Relaxed structures: Fm-3m Cu(111) on P-31m CaSb2O6(11-20)

8 cells of Cu(111) on 1 of CaSb2O6(11-20), with [10-1] along [0001]; the film is strained by +4.1% and −1.2% in the plane and −0.8% along its normal. The learned potential PET-MAD placed the film on the substrate, for up to three pairs of terminations. DFT then relaxed up to 6 Å on each side of the interface, with the rest of the substrate held and the rest of the film rigid, and the same atoms of each slab alone.

The interface (Ca7Cu48O42Sb14), relaxed in r2SCAN+rVV10:
111
Lattice="4.9894 0 0 0 9.0983 0 0 0 43.2" pbc="T T F"
O 1.405 1.649 6.9
O 1.406 7.446 6.898
O 1.211 4.548 7.13
Sb 2.191 3.011 7.886
Sb 2.193 6.086 7.884
Ca 0.143 9.097 7.86
O 3.436 4.547 8.346
O 3.523 1.754 8.806
O 3.524 7.341 8.806
O 1.326 2.902 9.649
O 1.325 6.196 9.646
O 1.399 0 9.825
Sb 2.5 1.523 10.504
Ca 4.902 4.549 10.509
Sb 2.499 7.574 10.503
O 3.602 9.097 11.176
O 3.588 2.873 11.483
O 3.586 6.223 11.482
O 1.403 1.674 12.176
O 1.403 7.425 12.176
O 1.403 4.549 12.448
Ca 0 0 13.142
Sb 2.495 3.033 13.142
Sb 2.495 6.065 13.142
O 3.586 4.549 13.836
O 3.586 1.674 14.108
O 3.586 7.425 14.108
O 1.403 2.876 14.803
O 1.403 6.223 14.803
O 1.403 0 15.075
Sb 2.495 1.516 15.769
Ca 0 4.549 15.769
Sb 2.495 7.582 15.769
O 3.586 0 16.463
O 3.586 2.876 16.735
O 3.586 6.223 16.735
O 1.403 1.674 17.429
O 1.403 7.425 17.429
O 1.403 4.549 17.701
Ca 0 0 18.395
Sb 2.495 3.033 18.395
Sb 2.495 6.065 18.395
O 3.586 4.549 19.089
O 3.578 1.675 19.353
O 3.574 7.423 19.362
O 1.404 2.896 20.065
O 1.406 6.198 20.059
O 1.371 0.015 20.354
Sb 2.496 1.542 21.014
Sb 2.476 7.568 21.011
Ca 0.009 4.545 21.126
O 3.57 9.095 21.626
O 3.616 2.818 22.032
O 3.642 6.305 22.059
O 1.414 7.417 22.645
O 1.464 1.66 22.704
O 1.531 4.548 23.013
Ca 0.043 0.034 23.273
Sb 2.551 6.076 23.729
Sb 2.588 2.947 23.781
O 3.841 4.447 24.265
O 3.84 1.537 24.628
O 4.985 7.934 25.167
Cu 0.03 2.005 26.148
Cu 2.458 1.928 26.223
Cu 1.347 4.173 26.239
Cu 3.851 4.277 26.24
Cu 0.084 6.395 26.268
Cu 2.526 6.496 26.283
Cu 1.262 8.793 26.302
Cu 3.666 8.792 26.25
Cu 1.25 2.723 28.23
Cu 3.76 2.773 28.232
Cu 2.502 0.475 28.264
Cu 4.989 0.515 28.264
Cu 0.062 5.014 28.26
Cu 2.554 5.025 28.256
Cu 1.293 7.29 28.301
Cu 3.781 7.309 28.271
Cu 1.266 1.302 30.3
Cu 3.759 1.313 30.29
Cu 0.023 3.571 30.291
Cu 2.508 3.569 30.273
Cu 1.282 5.836 30.302
Cu 3.781 5.848 30.296
Cu 0.033 8.131 30.287
Cu 2.529 8.129 30.307
Cu 0.026 2.121 32.324
Cu 2.52 2.121 32.324
Cu 1.273 4.395 32.324
Cu 3.768 4.395 32.324
Cu 0.026 6.67 32.324
Cu 2.52 6.67 32.324
Cu 1.273 8.944 32.324
Cu 3.768 8.944 32.324
Cu 0.024 0.654 34.339
Cu 2.518 0.654 34.339
Cu 1.271 2.928 34.339
Cu 3.766 2.928 34.339
Cu 0.024 5.203 34.339
Cu 2.518 5.203 34.339
Cu 1.271 7.477 34.339
Cu 3.766 7.477 34.339
Cu 1.272 1.459 36.343
Cu 3.767 1.459 36.343
Cu 0.025 3.733 36.343
Cu 2.519 3.733 36.343
Cu 1.272 6.008 36.343
Cu 3.767 6.008 36.343
Cu 0.025 8.282 36.343
Cu 2.519 8.282 36.343

The strained slab of Fm-3m Cu(111) alone (Cu48), relaxed in r2SCAN+rVV10:
48
Lattice="4.9894 0 0 0 9.0983 0 0 0 24" pbc="T T F"
Cu 0.027 1.937 6.965
Cu 2.522 1.936 6.965
Cu 1.277 4.21 6.965
Cu 3.771 4.211 6.964
Cu 0.027 6.485 6.965
Cu 2.522 6.486 6.964
Cu 1.273 8.76 6.965
Cu 3.768 8.76 6.964
Cu 0.025 0.472 8.963
Cu 2.52 0.471 8.963
Cu 1.272 2.746 8.964
Cu 3.767 2.747 8.963
Cu 0.029 5.021 8.964
Cu 2.524 5.022 8.963
Cu 1.275 7.296 8.963
Cu 3.77 7.296 8.963
Cu 1.273 1.29 10.988
Cu 3.768 1.29 10.987
Cu 0.025 3.564 10.988
Cu 2.519 3.565 10.987
Cu 1.274 5.839 10.987
Cu 3.769 5.839 10.987
Cu 0.027 8.114 10.987
Cu 2.522 8.113 10.987
Cu 0.026 2.105 13.007
Cu 2.521 2.105 13.007
Cu 1.273 4.38 13.007
Cu 3.768 4.38 13.007
Cu 0.026 6.654 13.007
Cu 2.521 6.654 13.007
Cu 1.273 8.929 13.007
Cu 3.768 8.929 13.007
Cu 0.024 0.638 15.022
Cu 2.518 0.638 15.022
Cu 1.271 2.913 15.022
Cu 3.766 2.913 15.022
Cu 0.024 5.187 15.022
Cu 2.518 5.187 15.022
Cu 1.271 7.462 15.022
Cu 3.766 7.462 15.022
Cu 1.272 1.443 17.026
Cu 3.767 1.443 17.026
Cu 0.025 3.717 17.026
Cu 2.52 3.717 17.026
Cu 1.272 5.992 17.026
Cu 3.767 5.992 17.026
Cu 0.025 8.267 17.026
Cu 2.52 8.267 17.026
